Relaxed crystal structures

Li3Ni4O8 (C2/m), relaxed in r2SCAN+U:
{"group": "C2/m", "cell": {"a": 10.103, "b": 5.538, "c": 5.75, "beta": 124.45}, "sites": [["Li", "2a", 0, 0, 0], ["Li", "4e", 0.25, 0.25, 0], ["Ni", "2c", 0, 0, 0.5], ["Ni", "2d", 0, 0.5, 0.5], ["Ni", "4f", 0.25, 0.25, 0.5], ["O", "4i", 0.2232, 0, 0.7044], ["O", "4i", 0.2476, 0, 0.2795], ["O", "8j", 0.0009, 0.2469, 0.7202]]}
